Relaxed structures from a DFT study of the reaction Al-O + H2O → Al-OH + H-O of one molecule with one Al-O bond in amorphous Zr2Al2O7

They can include metastable forms, forms that only their symmetry keeps from distorting, and reference structures, such as a clean host or a free molecule. Many lattices were held, and may come from another functional. Learned potentials proposed many of the starting structures, and made any amorphous part.

A cell of the film after the reaction (20 Al, 2 H, 71 O and 20 Zr atoms), relaxed in r2SCAN+rVV10:
113
Lattice="10.6867 0.0143 -0.0203 0.0135 10.9245 -0.0034 -0.0197 -0.003 10.4677" pbc="T T T"
O 8.087 8.128 0.025
O 8.879 0.179 0.066
O 5.737 2.782 0.121
O 0.809 0.84 0.338
O 7.824 4.366 0.279
Zr 2.677 7.676 0.278
O 5.654 9.711 0.609
O 1.938 5.565 0.793
O 9.636 6.156 0.784
Al 9.539 4.298 0.993
O 3.01 3.003 1.404
O 5.098 4.695 1.579
Zr 5.382 6.661 1.702
O 1.361 7.64 1.849
O 7.716 9.761 1.816
Zr 6.792 3.245 1.886
Zr 8.844 7.871 1.934
O 6.986 1.152 2.033
Zr 1.993 1.292 1.989
O 8.888 2.809 2.02
O 3.88 8.032 2.009
O 10.09 9.612 2.115
Zr 8.966 0.499 2.234
Al 6.063 10.529 2.176
O 7.253 6.537 2.346
O 2.193 10.235 2.347
O 10.678 4.421 2.392
Al 0.917 5.962 2.422
Al 0.926 9.076 2.69
O 4.435 0.32 2.873
O 0.161 1.477 2.941
Zr 3.731 4.175 3.081
O 5.35 2.732 3.26
O 10.252 6.925 3.298
Al 10.22 3.099 3.47
Zr 3.785 9.362 3.531
O 4.631 6.058 3.552
O 5.88 9.388 3.578
O 7.243 4.391 3.738
O 2.619 2.381 3.82
O 2.083 5.371 3.756
O 8.123 8.005 3.975
Al 7.44 6.177 4.147
O 8.495 10.732 4.187
O 1.169 8.905 4.39
Zr 4.229 1.466 4.684
O 9.023 2.486 4.786
Al 7.269 9.441 4.77
Al 6.334 3.302 4.869
O 0.353 3.863 5.088
O 4.597 3.762 5.178
Al 4.504 6.647 5.194
Zr 9.9 7.728 5.159
O 3.184 10.628 5.246
O 3.94 8.289 5.251
Al 9.316 0.827 5.364
O 6.137 1.586 5.509
Al 1.696 5.266 5.547
O 8.705 5.966 5.528
O 6.245 6.515 5.52
O 0.422 0.619 5.585
Al 1.425 10.008 5.763
O 0.66 6.576 6.12
Zr 9.213 4.06 6.228
O 3.395 5.747 6.181
O 8.214 8.73 6.236
O 6.054 9.852 6.153
O 7.133 3.972 6.318
O 3.286 2.023 6.501
Zr 1.309 2.269 6.465
O 10.651 9.188 6.467
Al 4.13 9.477 6.719
O 8.534 0.376 6.829
Al 7.008 5.725 6.955
O 1.855 4.181 7.12
Zr 3.971 3.858 7.181
O 2.3 9.437 7.302
O 10.169 2.792 7.402
Al 6.707 8.565 7.363
Zr 6.504 0.734 7.5
O 4.944 8.09 7.634
Al 9.192 9.713 7.569
Zr 0.949 7.733 7.922
O 5.487 2.547 7.966
O 5.457 5.238 7.996
O 4.66 10.713 7.981
O 8.371 4.919 8.083
O 7.231 7.058 8.096
O 1.397 1.522 8.339
O 9.659 8.085 8.3
O 7.464 9.754 8.498
Al 4.498 6.689 8.567
O 10.4 10.645 8.618
O 8.042 2.123 8.734
O 0.159 5.951 8.761
O 2.677 6.624 8.773
Zr 6.879 3.649 8.988
Zr 10.062 1.685 9.155
O 3.336 3.769 9.232
Zr 8.897 6.591 9.327
Zr 1.777 10.625 9.338
Zr 1.504 4.691 9.534
O 6.296 0.542 9.69
O 1.083 8.639 9.771
Al 4.676 10.574 9.81
O 3.347 9.41 9.914
H 6.224 1.401 10.185
O 10.581 3.532 10.174
O 3.496 0.948 10.324
O 4.689 6.856 10.291
H 9.633 10.505 10.335
Al 3.958 2.657 10.431
Al 7.363 9.832 10.362

A cell of the film with the gas or its products, at a minimum along the reaction's path (20 Al, 2 H, 71 O and 20 Zr atoms), relaxed in r2SCAN+rVV10:
113
Lattice="10.6867 0.0143 -0.0203 0.0135 10.9245 -0.0034 -0.0197 -0.003 10.4677" pbc="T T T"
Al 3.917 2.527 0.02
O 8.68 0.389 0.183
O 5.678 2.553 0.163
Zr 2.663 7.705 0.289
O 5.903 10.326 0.329
O 7.694 4.228 0.411
O 0.55 0.901 0.596
O 9.568 6.065 0.805
O 2.03 5.445 0.937
Al 9.415 4.233 1.068
O 2.01 9.933 1.316
O 2.833 2.784 1.406
O 4.943 4.571 1.508
O 1.049 7.544 1.607
Zr 5.32 6.497 1.747
O 7.667 9.637 1.814
Zr 6.706 3.087 1.922
Zr 8.883 7.853 2
O 3.962 8.086 1.971
O 8.855 2.725 2.086
Al 6.033 10.602 2.127
Zr 9.032 0.466 2.197
Zr 1.949 1.016 2.187
O 6.975 1.122 2.339
Al 0.715 5.914 2.347
O 7.195 6.57 2.351
O 10.091 9.531 2.389
O 10.56 4.373 2.476
Al 1.063 9.04 2.548
O 4.155 0.299 2.756
Zr 3.517 4.092 2.937
O 0.1 1.394 3.163
O 5.176 2.776 3.294
O 10.181 6.888 3.438
O 4.449 5.985 3.547
Al 10.18 3.037 3.563
Zr 3.826 9.309 3.604
O 5.872 9.594 3.605
O 7.148 4.381 3.73
O 2.575 2.388 3.84
O 1.921 5.394 3.761
H 2.177 6.808 3.773
O 2.075 7.858 3.832
O 1.802 10.238 3.754
O 8.005 7.955 4.085
Al 7.338 6.148 4.17
O 8.522 10.757 4.203
Zr 4.173 1.553 4.726
H 1.565 8.056 4.7
Al 7.297 9.531 4.75
O 9.001 2.53 4.9
Al 6.324 3.365 4.953
O 0.4 3.703 5.199
Al 4.432 6.551 5.211
Al 9.386 0.84 5.337
O 4.614 3.784 5.34
O 4.115 8.272 5.339
Zr 9.702 7.577 5.361
O 3.533 10.648 5.431
O 6.153 1.607 5.466
Al 1.566 5.091 5.587
O 8.521 5.894 5.632
O 6.143 6.375 5.551
Al 1.695 10.198 5.644
O 0.693 8.709 5.688
O 0.447 0.569 5.835
O 3.188 5.767 6.158
O 0.399 6.223 6.245
O 6.149 9.87 6.182
O 8.338 8.921 6.251
O 7.19 3.911 6.428
Zr 9.28 4.05 6.374
O 3.202 2.046 6.553
O 8.59 0.445 6.829
Al 4.269 9.543 6.771
Zr 1.233 2.186 6.872
Al 7.037 5.705 7.002
Zr 3.911 3.891 7.274
O 1.796 4.142 7.325
O 2.391 9.52 7.294
Zr 6.575 0.894 7.358
Al 6.775 8.662 7.418
O 10.043 2.746 7.615
Zr 1.273 7.674 7.721
O 5.057 8.173 7.737
Al 9.149 9.832 7.687
O 9.918 8.109 7.829
O 5.424 2.576 7.961
O 5.478 5.287 8.043
O 7.406 7.14 8.022
O 4.905 10.824 8.036
O 8.366 4.933 8.253
O 7.506 9.875 8.575
O 1.319 1.544 8.714
Al 4.612 6.761 8.651
O 10.376 10.633 8.682
O 7.827 1.99 8.778
O 2.82 6.613 8.8
O 0.328 6.006 8.885
Zr 6.786 3.6 9.105
Zr 9.132 6.701 9.236
O 3.358 3.74 9.342
Zr 9.909 1.604 9.441
O 1.093 8.513 9.584
Zr 1.483 4.572 9.665
Zr 1.613 10.527 9.702
Al 4.554 10.559 9.724
O 3.426 9.27 9.762
O 3.388 0.854 10.24
O 10.483 3.541 10.25
O 4.821 6.917 10.35
O 8.472 8.253 10.412
Al 7.625 9.863 10.419

A cell of the film with the gas or its products, at a minimum along the reaction's path (20 Al, 2 H, 71 O and 20 Zr atoms), relaxed in r2SCAN+rVV10:
113
Lattice="10.6867 0.0143 -0.0203 0.0135 10.9245 -0.0034 -0.0197 -0.003 10.4677" pbc="T T T"
Al 3.923 2.517 0.035
O 8.664 0.409 0.193
O 5.683 2.554 0.175
O 5.873 10.302 0.333
O 7.722 4.213 0.403
Zr 2.686 7.717 0.359
O 0.528 0.869 0.623
O 9.548 6.088 0.782
O 2.054 5.467 0.894
Al 9.437 4.249 1.072
O 2.052 9.89 1.301
O 2.892 2.835 1.443
O 5.018 4.589 1.546
O 1.097 7.521 1.711
Zr 5.391 6.513 1.776
O 7.677 9.614 1.799
Zr 6.747 3.083 1.925
Zr 8.912 7.883 1.963
O 3.981 8.064 2.001
O 8.87 2.757 2.111
Al 6.032 10.602 2.134
Zr 9.052 0.477 2.206
Zr 1.987 1.054 2.177
O 7.004 1.111 2.303
Al 0.912 5.827 2.347
O 7.277 6.56 2.386
O 10.119 9.523 2.353
O 10.583 4.404 2.473
Al 1.104 9.094 2.588
O 4.209 0.301 2.757
Zr 3.629 4.087 3.024
O 0.114 1.441 3.136
O 5.252 2.736 3.317
O 10.339 6.853 3.546
Al 10.193 3.069 3.583
O 4.547 5.992 3.574
Zr 3.814 9.326 3.613
O 5.893 9.562 3.59
O 1.821 10.413 3.671
O 2.607 2.381 3.848
O 7.198 4.371 3.762
O 2.023 5.357 3.77
H 0.452 7.362 3.82
H 2.257 7.172 3.892
O 1.999 8.121 3.949
O 8.101 7.939 4.112
Al 7.416 6.132 4.216
O 8.494 10.747 4.18
Zr 4.169 1.512 4.743
Al 7.284 9.511 4.759
O 9.026 2.456 4.904
Al 6.302 3.342 4.928
O 0.337 3.841 5.223
Al 4.511 6.559 5.232
Al 9.454 0.749 5.316
O 4.579 3.773 5.28
O 4.217 8.264 5.292
O 3.486 10.624 5.425
O 6.14 1.598 5.484
O 0.079 9.245 5.461
Al 1.582 10.174 5.509
Al 1.617 5.169 5.586
O 6.22 6.376 5.586
Zr 9.674 7.676 5.563
O 8.609 5.834 5.69
O 0.534 0.734 5.781
O 3.297 5.766 6.203
O 0.679 6.547 6.153
O 6.099 9.898 6.192
O 8.183 8.874 6.331
O 7.119 3.894 6.43
Zr 9.19 3.928 6.367
O 3.232 2.053 6.573
Al 4.236 9.507 6.723
O 8.617 0.41 6.807
Zr 1.266 2.216 6.911
Al 7.057 5.69 7.046
O 2.283 9.307 7.065
Zr 3.942 3.894 7.26
O 1.826 4.196 7.296
Zr 6.554 0.859 7.361
Al 6.722 8.658 7.452
O 10.093 2.783 7.672
O 5.011 8.142 7.729
Al 9.14 9.817 7.679
Zr 1.363 7.602 7.821
O 9.929 8.087 7.793
O 5.424 2.544 7.978
O 4.838 10.804 8.032
O 5.489 5.262 8.087
O 7.37 7.133 8.091
O 8.334 4.908 8.264
O 7.474 9.893 8.585
O 1.324 1.488 8.73
O 7.844 1.978 8.744
Al 4.632 6.738 8.689
O 10.347 10.604 8.718
O 0.287 5.93 8.817
O 2.835 6.554 8.88
Zr 6.781 3.573 9.115
Zr 9.12 6.682 9.238
O 3.343 3.688 9.321
Zr 9.906 1.601 9.445
Zr 1.493 4.56 9.644
O 1.048 8.461 9.661
O 3.362 9.259 9.673
Al 4.511 10.544 9.729
Zr 1.55 10.498 9.76
O 3.367 0.838 10.319
O 10.516 3.529 10.281
O 4.85 6.952 10.381
O 8.489 8.273 10.399
Al 7.612 9.878 10.418

A cell of the film after the reaction (20 Al, 2 H, 71 O and 20 Zr atoms), relaxed in r2SCAN+rVV10:
113
Lattice="10.6867 0.0143 -0.0203 0.0135 10.9245 -0.0034 -0.0197 -0.003 10.4677" pbc="T T T"
Al 3.928 2.515 0.019
O 8.667 0.41 0.173
O 5.687 2.565 0.164
O 5.867 10.302 0.301
O 7.744 4.215 0.381
Zr 2.669 7.732 0.413
O 0.517 0.843 0.593
O 9.559 6.096 0.737
O 2.049 5.53 0.903
Al 9.467 4.257 1.044
O 2.034 9.864 1.302
O 2.903 2.877 1.422
O 5.038 4.602 1.528
Zr 5.38 6.521 1.781
O 7.668 9.619 1.758
Zr 6.762 3.1 1.906
O 1.182 7.548 1.901
Zr 8.88 7.868 1.906
Zr 1.998 1.082 2.132
O 8.875 2.79 2.109
O 3.925 8.029 2.089
Al 6.042 10.603 2.104
Zr 9.045 0.483 2.186
O 7.013 1.12 2.269
Al 1.006 5.859 2.434
O 7.269 6.561 2.371
O 10.084 9.486 2.413
O 10.619 4.422 2.46
Al 1.076 9.145 2.646
O 4.232 0.307 2.737
Zr 3.666 4.08 3.037
O 0.113 1.466 3.069
O 5.29 2.74 3.315
O 10.205 6.663 3.484
Al 10.189 3.068 3.564
H 9.864 5.76 3.634
O 4.616 5.955 3.588
Zr 3.803 9.366 3.615
O 5.884 9.558 3.568
O 1.816 10.531 3.621
O 2.634 2.385 3.829
O 7.233 4.396 3.772
O 2.079 5.315 3.805
O 8.12 7.96 4.062
Al 7.395 6.165 4.22
O 8.487 10.754 4.158
O 1.72 8.447 4.304
Zr 4.176 1.501 4.746
H 1.737 7.54 4.655
Al 7.278 9.51 4.746
O 9.04 2.446 4.893
Al 6.317 3.339 4.913
O 0.278 3.933 5.181
Al 4.514 6.56 5.228
Al 9.485 0.728 5.3
O 4.585 3.768 5.266
O 4.174 8.253 5.26
O 3.466 10.61 5.418
O 6.145 1.599 5.481
Zr 9.738 7.71 5.451
Al 1.531 10.1 5.487
Al 1.649 5.161 5.593
O 6.229 6.414 5.599
O 0.593 0.801 5.678
O 8.647 5.903 5.702
O 10.514 9.521 5.863
O 0.775 6.644 6.047
O 3.333 5.772 6.233
O 6.093 9.89 6.173
O 8.159 8.79 6.286
O 7.117 3.929 6.407
Zr 9.191 3.928 6.359
O 3.265 2.04 6.572
Al 4.221 9.496 6.718
O 8.606 0.417 6.772
Zr 1.298 2.189 6.904
Al 7.055 5.706 7.053
O 2.268 9.266 7.067
Zr 3.966 3.891 7.246
O 1.838 4.18 7.227
Zr 6.571 0.83 7.357
Al 6.735 8.653 7.444
Al 9.277 9.785 7.477
O 10.114 2.77 7.64
O 5.005 8.136 7.714
O 9.925 7.999 7.775
Zr 1.355 7.577 7.868
O 5.44 2.538 7.972
O 4.82 10.795 8.019
O 5.487 5.261 8.111
O 7.34 7.125 8.126
O 8.338 4.901 8.242
O 7.489 9.904 8.531
O 1.335 1.429 8.702
O 7.861 1.979 8.724
O 0.288 5.868 8.748
Al 4.625 6.748 8.702
O 10.347 10.568 8.688
O 2.827 6.534 8.91
Zr 6.793 3.569 9.1
Zr 9.113 6.673 9.203
O 3.318 3.665 9.293
Zr 9.908 1.57 9.399
Zr 1.508 4.579 9.669
O 1.005 8.407 9.715
O 3.331 9.253 9.67
Al 4.489 10.537 9.714
Zr 1.523 10.467 9.753
O 3.357 0.834 10.345
O 10.545 3.51 10.272
O 4.816 7.01 10.402
O 8.472 8.269 10.369
Al 7.614 9.884 10.355

A cell of the film with the gas or its products, at a minimum along the reaction's path (20 Al, 2 H, 71 O and 20 Zr atoms), relaxed in r2SCAN+rVV10:
113
Lattice="10.7148 -0.112 -0.1172 -0.1106 10.9551 0.1812 -0.1167 0.1838 10.5795" pbc="T T T"
O 9.473 2.444 0.08
O 4.958 0.8 0.175
O 8.805 7.28 0.203
O 7.819 10.609 0.224
Zr 9.902 0.272 0.45
O 6.892 5.333 0.587
O 1.372 7.538 0.572
O 9.521 5.087 0.902
Zr 3.054 0.268 1.028
O 3.622 9.031 1.03
Al 5.239 5.019 1.333
O 2.965 5.117 1.262
O 0.875 3.297 1.353
Al 8.158 6.179 1.529
O 7.592 2.972 1.593
O 0.96 10.887 1.604
O 4.866 6.667 1.698
Zr 5.57 8.529 1.856
O 9.613 9.364 1.963
Zr 9.637 3.341 2.135
Zr 2.839 7.112 2.084
O 9.826 1.205 2.286
O 3.212 2.202 2.377
O 7.426 7.551 2.482
Zr 2.179 3.905 2.798
Al 0.528 9.674 2.793
O 5.253 4.178 2.862
O 6.501 9.906 2.965
O 8.172 5.041 3.061
O 1.765 8.549 3.287
O 3.144 10.761 3.259
Zr 6.77 3.163 3.447
O 5.673 1.43 3.537
O 4.333 8.126 3.548
O 0.211 4.413 3.551
Zr 8.396 9.061 3.551
O 2.453 5.848 3.672
Al 3.886 1.328 3.751
Al 9.608 0.924 4.012
O 9.007 2.671 4.089
O 10.529 10.191 4.195
O 8.18 0.01 4.339
Al 3.1 9.287 4.35
Al 6.236 10.904 4.445
Al 8.23 5.951 4.533
O 9.187 7.446 4.596
O 1.867 2.946 4.735
O 6.568 6.123 5.139
O 4.686 10.03 5.067
O 7.173 8.838 5.331
Zr -0.03 3.603 5.382
Al 2.337 6.129 5.409
O 10.565 1.185 5.54
O 3.78 1.496 5.505
Zr 5.405 7.841 5.453
O 6.824 3.394 5.553
O 9.316 5.256 5.776
O 3.377 7.657 5.755
O 3.827 4.859 5.852
O 2.145 9.852 5.945
O 6.407 0.602 6.013
O 1.01 7.371 5.958
Al 0.463 10.512 5.974
Al 10.036 7.296 6.2
O 1.359 4.818 6.311
Zr 2.877 3.104 6.61
Zr 5.698 4.832 6.597
O 9.834 9.152 6.693
Zr 7.536 9.92 7.038
Zr 4.346 10.907 7.002
O 9.266 3.022 7.065
Al 2.232 8.24 7.07
O 5.535 9.136 7.105
Zr 7.169 2.174 7.236
H 1.921 5.619 7.327
Al 10.248 1.464 7.416
O 5.446 6.654 7.426
O 8.638 0.642 7.527
O 5.146 2.977 7.458
Al 9.03 4.883 7.521
O 1.079 2.582 7.686
O 2.441 6.413 7.788
O 0.623 10.983 7.757
O 9.655 6.638 7.859
O 3.317 1.282 7.977
O 7.323 4.51 8.032
O 5.999 0.244 8.337
O 3.456 9.099 8.289
H 1.819 6.503 8.535
O 7.516 8.634 8.509
Al -0.151 9.557 8.461
O 3.094 4.052 8.589
O 1.086 8.336 8.643
Al 1.77 0.953 8.835
Zr 5.228 8.052 8.831
O 9.623 4.572 9.168
O 0.026 1.355 9.442
Zr 4.356 2.634 9.406
O 6.754 2.363 9.465
O 1.246 5.364 9.815
O 9.69 9.65 9.787
Zr 0.519 3.4 9.947
Zr 10.386 6.61 9.932
O 3.618 7.111 9.866
Al 6.409 0.658 10.003
Al 3.089 5.348 9.956
Al 2.435 8.725 9.995
O 2.077 10.499 10.014
O 2.392 2.089 10.219
Zr 7.806 4.004 10.203
Al 8.018 9.014 10.188
O 4.654 4.353 10.43
O 6.172 8.742 10.541

A cell of the film with the gas or its products, at a minimum along the reaction's path (20 Al, 2 H, 71 O and 20 Zr atoms), relaxed in r2SCAN+rVV10:
113
Lattice="10.7148 -0.112 -0.1172 -0.1106 10.9551 0.1812 -0.1167 0.1838 10.5795" pbc="T T T"
O 9.466 2.418 0.097
O 4.955 0.842 0.164
O 8.732 7.275 0.216
O 7.834 10.626 0.193
Zr 9.899 0.24 0.492
O 6.813 5.283 0.585
O 1.347 7.499 0.59
O 9.462 5.101 0.908
Zr 3.061 0.275 1.032
O 3.602 9.057 1.053
Al 5.017 5.05 1.23
O 0.862 3.35 1.365
O 2.991 5.141 1.378
Al 8.058 6.156 1.542
O 7.603 2.97 1.605
O 0.971 10.877 1.613
O 4.869 6.71 1.695
Zr 5.546 8.567 1.856
O 9.627 9.36 1.969
Zr 2.846 7.089 2.148
Zr 9.624 3.342 2.161
O 9.837 1.203 2.302
O 3.179 2.197 2.376
O 7.406 7.553 2.504
O 5.19 4.16 2.745
Zr 2.188 3.942 2.825
Al 0.543 9.676 2.816
O 6.524 9.925 2.964
O 8.134 5.042 3.086
O 1.763 8.549 3.318
O 3.163 10.747 3.25
Zr 6.72 3.238 3.415
O 5.68 1.459 3.519
O 0.189 4.456 3.552
O 4.342 8.133 3.553
Zr 8.403 9.049 3.561
Al 3.895 1.322 3.726
O 2.445 5.867 3.766
Al 9.614 0.925 4.032
O 9.01 2.669 4.096
O 10.535 10.196 4.207
O 8.194 -0.006 4.371
Al 3.103 9.284 4.382
Al 6.249 10.946 4.428
Al 8.235 5.967 4.553
O 9.233 7.439 4.587
O 1.82 2.933 4.725
O 4.718 10.052 5.046
O 6.567 6.117 5.151
O 7.219 8.794 5.333
Zr -0.041 3.632 5.377
Zr 5.418 7.85 5.424
O 3.788 1.492 5.476
O 6.836 3.42 5.543
Al 2.399 6.11 5.528
O 10.571 1.184 5.556
O 3.405 7.719 5.745
O 3.861 4.811 5.802
O 9.319 5.302 5.819
O 6.43 0.621 6.007
O 2.166 9.88 5.951
Al 0.483 10.508 5.981
O 1.052 7.35 6.053
Al 10.064 7.278 6.216
O 1.332 4.793 6.349
Zr 2.861 3.073 6.556
Zr 5.705 4.833 6.611
O 9.852 9.141 6.7
Zr 7.563 9.933 7.002
Zr 4.353 10.906 6.985
O 9.28 3.032 7.073
Al 2.281 8.205 7.148
O 5.575 9.152 7.059
Zr 7.186 2.187 7.223
Al 10.254 1.459 7.405
H 1.939 5.808 7.441
O 8.652 0.642 7.542
O 5.204 2.957 7.456
O 5.441 6.651 7.471
Al 9.059 4.89 7.558
O 2.661 6.421 7.744
O 1.078 2.546 7.751
O 0.623 10.979 7.769
O 9.69 6.655 7.914
O 3.336 1.296 7.964
O 7.358 4.527 8.06
O 6.007 0.224 8.339
O 3.503 9.168 8.261
O 3.119 4.022 8.383
O 7.519 8.66 8.502
Al -0.124 9.538 8.463
H 1.053 5.307 8.74
O 1.135 8.348 8.674
Al 1.787 0.955 8.818
Zr 5.288 8.139 8.806
O 9.712 4.571 9.191
Al 3.2 5.575 9.331
Zr 4.344 2.676 9.382
O 0.033 1.299 9.495
O 6.745 2.389 9.479
O 1.34 5.35 9.677
O 9.719 9.55 9.807
O 3.675 7.234 9.861
Al 6.407 0.68 9.993
Zr 0.497 3.285 10.006
Zr 10.339 6.718 10.005
Al 2.459 8.735 10.011
O 2.102 10.517 10.017
O 2.394 2.124 10.201
Zr 7.816 4.022 10.213
O 4.535 4.534 10.208
Al 8.004 9.033 10.181
O 6.181 8.786 10.555

A cell of the film after the reaction (20 Al, 2 H, 71 O and 20 Zr atoms), relaxed in r2SCAN+rVV10:
113
Lattice="10.7148 -0.112 -0.1172 -0.1106 10.9551 0.1812 -0.1167 0.1838 10.5795" pbc="T T T"
O 9.467 2.433 0.09
O 4.956 0.835 0.173
O 8.729 7.278 0.217
O 7.844 10.632 0.202
Zr 9.903 0.255 0.496
O 6.802 5.292 0.588
O 1.348 7.47 0.595
O 9.455 5.109 0.911
Zr 3.055 0.284 1.042
O 3.588 9.056 1.062
Al 5.022 5.056 1.246
O 0.866 3.394 1.337
O 2.952 5.159 1.402
Al 8.053 6.164 1.541
O 7.6 2.973 1.599
O 0.967 10.881 1.621
O 4.845 6.71 1.714
Zr 5.522 8.569 1.857
O 9.622 9.369 1.974
Zr 9.626 3.353 2.151
Zr 2.824 7.07 2.224
O 9.851 1.22 2.3
O 3.167 2.203 2.386
O 7.393 7.557 2.506
O 5.193 4.166 2.757
Al 0.534 9.688 2.828
Zr 2.176 3.949 2.854
O 6.503 9.921 2.968
O 8.129 5.048 3.084
O 1.744 8.556 3.339
O 3.148 10.752 3.263
Zr 6.726 3.23 3.412
O 5.669 1.465 3.525
O 0.184 4.453 3.552
O 4.33 8.147 3.555
Zr 8.391 9.053 3.555
Al 3.881 1.328 3.739
O 2.438 5.861 3.859
Al 9.607 0.935 4.028
O 8.99 2.672 4.083
O 10.525 10.212 4.214
O 8.184 0.003 4.349
Al 3.09 9.291 4.4
Al 6.242 10.951 4.43
Al 8.233 5.974 4.55
O 9.233 7.447 4.588
O 1.81 2.915 4.729
O 4.713 10.066 5.051
O 6.566 6.125 5.158
O 7.221 8.801 5.333
Zr -0.051 3.629 5.383
Zr 5.411 7.864 5.4
O 3.785 1.498 5.489
O 6.847 3.412 5.542
O 10.55 1.192 5.57
Al 2.336 6.077 5.689
O 3.399 7.772 5.734
O 3.866 4.793 5.84
O 9.305 5.304 5.821
O 6.441 0.621 6.016
O 2.145 9.897 5.963
Al 0.462 10.521 5.991
O 1.038 7.36 6.104
Al 10.049 7.286 6.226
O 1.282 4.742 6.387
Zr 2.844 3.072 6.57
Zr 5.727 4.808 6.597
O 9.843 9.15 6.711
O 5.583 9.147 7.049
Zr 7.567 9.929 7.01
Zr 4.364 10.918 6.995
O 9.28 3.035 7.095
Al 2.278 8.263 7.138
Zr 7.198 2.182 7.234
Al 10.254 1.459 7.426
O 5.224 2.939 7.463
H 3.812 6.529 7.463
O 5.392 6.652 7.469
O 8.652 0.639 7.558
Al 9.055 4.902 7.562
O 2.838 6.471 7.645
O 1.086 2.534 7.779
O 0.618 10.981 7.781
O 9.654 6.673 7.917
O 3.34 1.296 7.978
O 7.35 4.535 8.058
O 3.518 9.212 8.267
O 6.014 0.191 8.356
O 3.151 4.028 8.386
H 1.179 5.346 8.508
O 7.508 8.66 8.517
Al -0.111 9.532 8.472
O 1.156 8.34 8.674
Al 1.788 0.957 8.832
Zr 5.292 8.195 8.826
O 9.685 4.591 9.205
Zr 4.348 2.676 9.393
Al 3.169 5.566 9.356
O 0.033 1.312 9.505
O 6.745 2.383 9.485
O 1.326 5.387 9.49
O 3.682 7.234 9.847
O 9.727 9.55 9.81
Al 6.409 0.674 10.004
Zr 0.499 3.313 9.98
Zr 10.335 6.703 9.99
Al 2.449 8.724 10.047
O 2.089 10.512 10.03
O 2.396 2.127 10.209
Zr 7.808 4.026 10.217
O 4.505 4.528 10.245
Al 8.014 9.039 10.193
O 6.181 8.811 10.568
